Relaxed crystal structures

BaY2PtO5 (P4/mbm), relaxed in r2SCAN:
{"group": "P4/mbm", "cell": {"a": 6.542, "c": 5.887}, "sites": [["Ba", "2a", 0, 0, 0], ["Y", "4h", 0.1743, 0.6743, 0.5], ["Pt", "2d", 0, 0.5, 0], ["O", "2b", 0, 0, 0.5], ["O", "8k", 0.3606, 0.8606, 0.2616]]}
